Relaxed crystal structures

CdPt3O4 (Pm-3n), relaxed in r2SCAN:
{"group": "Pm-3n", "cell": {"a": 5.805}, "sites": [["Cd", "2a", 0, 0, 0], ["Pt", "6c", 0.25, 0, 0.5], ["O", "8e", 0.25, 0.25, 0.25]]}

CdPt3O4 (Pm-3n), relaxed in PBEsol:
{"group": "Pm-3n", "cell": {"a": 5.777}, "sites": [["Cd", "2a", 0, 0, 0], ["Pt", "6c", 0.25, 0, 0.5], ["O", "8e", 0.25, 0.25, 0.25]]}

ZnPt3O4 (P2/m), relaxed in r2SCAN:
{"group": "P2/m", "cell": {"a": 5.22, "b": 3.01, "c": 6.344, "beta": 105.46}, "sites": [["Zn", "1a", 0, 0, 0], ["Pt", "1e", 0.5, 0.5, 0], ["Pt", "1g", 0.5, 0, 0.5], ["Pt", "1f", 0, 0.5, 0.5], ["O", "2m", 0.3981, 0, 0.1742], ["O", "2n", 0.887, 0.5, 0.1724]]}

Pt2ZnH (I-4m2), relaxed in r2SCAN:
{"group": "I-4m2", "cell": {"a": 2.853, "c": 11.718}, "sites": [["Zn", "2a", 0, 0, 0], ["Pt", "4e", 0, 0, 0.3535], ["H", "2c", 0, 0.5, 0.25]]}

Pt3Cu2ZnH2 (P-3m1), relaxed in r2SCAN:
{"group": "P-3m1", "cell": {"a": 2.851, "c": 12.733}, "sites": [["Pt", "1a", 0, 0, 0], ["Pt", "2d", "1/3", "2/3", 0.6597], ["Cu", "2d", "1/3", "2/3", 0.1776], ["Zn", "1b", 0, 0, 0.5], ["H", "2d", "1/3", "2/3", 0.9152]]}

NiPt3Zn2H2 (P-3m1), relaxed in r2SCAN:
{"group": "P-3m1", "cell": {"a": 2.793, "c": 13.268}, "sites": [["Ni", "1a", 0, 0, 0], ["Zn", "2d", "1/3", "2/3", 0.6593], ["Pt", "2d", "1/3", "2/3", 0.1881], ["Pt", "1b", 0, 0, 0.5], ["H", "2d", "1/3", "2/3", 0.9535]]}

NiPt5H2 (P-3m1), no spin, relaxed in r2SCAN:
{"group": "P-3m1", "cell": {"a": 2.778, "c": 13.737}, "sites": [["Ni", "1a", 0, 0, 0], ["Pt", "2d", "1/3", "2/3", 0.6672], ["Pt", "2d", "1/3", "2/3", 0.1638], ["Pt", "1b", 0, 0, 0.5], ["H", "2d", "1/3", "2/3", 0.9362]]}

Pt3Cu2ZnH2 (P4/mmm), relaxed in PBEsol:
{"group": "P4/mmm", "cell": {"a": 2.865, "c": 10.532}, "sites": [["Pt", "1a", 0, 0, 0], ["Pt", "2g", 0, 0, 0.3418], ["Cu", "2h", 0.5, 0.5, 0.1688], ["Zn", "1d", 0.5, 0.5, 0.5], ["H", "2g", 0, 0, 0.1726]]}

LiPt5Cu2Zn2H2 (P4/mmm), relaxed in PBEsol:
{"group": "P4/mmm", "cell": {"a": 2.866, "c": 16.908}, "sites": [["Li", "1c", 0.5, 0.5, 0], ["Pt", "2g", 0, 0, 0.089], ["Pt", "2g", 0, 0, 0.3003], ["Pt", "1b", 0, 0, 0.5], ["Cu", "2h", 0.5, 0.5, 0.1936], ["Zn", "2h", 0.5, 0.5, 0.3993], ["H", "2g", 0, 0, 0.1929]]}

Pt3Cu2ZnH2 (P4/mmm), relaxed in r2SCAN:
{"group": "P4/mmm", "cell": {"a": 2.908, "c": 10.405}, "sites": [["Pt", "1a", 0, 0, 0], ["Pt", "2g", 0, 0, 0.3431], ["Cu", "2h", 0.5, 0.5, 0.1687], ["Zn", "1d", 0.5, 0.5, 0.5], ["H", "2g", 0, 0, 0.1735]]}

Pt3Ag2CdH2 (P4/mmm), relaxed in PBEsol:
{"group": "P4/mmm", "cell": {"a": 3.114, "c": 10.612}, "sites": [["Pt", "1a", 0, 0, 0], ["Pt", "2g", 0, 0, 0.3381], ["Ag", "2h", 0.5, 0.5, 0.1667], ["Cd", "1d", 0.5, 0.5, 0.5], ["H", "2g", 0, 0, 0.1723]]}
